Relaxed crystal structures

BaFeO3 (C2/c), relaxed in r2SCAN+U:
{"group": "C2/c", "cell": {"a": 5.683, "b": 9.833, "c": 4.847, "beta": 93.35}, "sites": [["Ba", "4e", 0, 0.3323, 0.25], ["Fe", "4a", 0, 0, 0], ["O", "4e", 0, 0.8519, 0.25], ["O", "8f", 0.2218, 0.0724, 0.2769]]}

RaFeO3 (C2/m), relaxed in r2SCAN+U:
{"group": "C2/m", "cell": {"a": 10.086, "b": 5.825, "c": 4.862, "beta": 91.45}, "sites": [["Ra", "4i", 0.3343, 0, 0.2501], ["Fe", "2a", 0, 0, 0], ["Fe", "2c", 0, 0, 0.5], ["O", "4i", 0.1432, 0, 0.7707], ["O", "8j", 0.0732, 0.2153, 0.2607]]}

KFeO3 (P63/mmc), relaxed in r2SCAN+U:
{"group": "P6_3/mmc", "cell": {"a": 5.778, "c": 4.82}, "sites": [["K", "2d", "1/3", "2/3", 0.75], ["Fe", "2a", 0, 0, 0], ["O", "6h", 0.1408, 0.2816, 0.25]]}

Cs2FeO3 (C2/c), relaxed in r2SCAN:
{"group": "C2/c", "cell": {"a": 11.002, "b": 7.784, "c": 5.387, "beta": 90.25}, "sites": [["Cs", "8f", 0.1598, 0.1569, 0.2453], ["Fe", "4e", 0, 0.5692, 0.25], ["O", "4e", 0, 0.8015, 0.25], ["O", "8f", 0.1098, 0.476, 0.5034]]}

Rb2GeO3 (Cmc21), relaxed in r2SCAN+U:
{"group": "Cmc2_1", "cell": {"a": 12.401, "b": 6.994, "c": 5.569}, "sites": [["Rb", "8b", 0.16, 0.3288, 0], ["Ge", "4a", 0, 0.1474, 0.5253], ["O", "8b", 0.1194, 0.2715, 0.4922], ["O", "4a", 0, 0.0619, 0.8359]]}

Rb2FeO3 (C2/m), relaxed in r2SCAN+U:
{"group": "C2/m", "cell": {"a": 11.386, "b": 6.086, "c": 8.078, "beta": 124.16}, "sites": [["Rb", "4i", 0.1934, 0, 0.8015], ["Rb", "4i", 0.566, 0, 0.3384], ["Fe", "4i", 0.1182, 0, 0.1805], ["O", "4i", 0.2891, 0, 0.2389], ["O", "4i", 0.1285, 0, 0.4012], ["O", "4g", 0, 0.2238, 0]]}
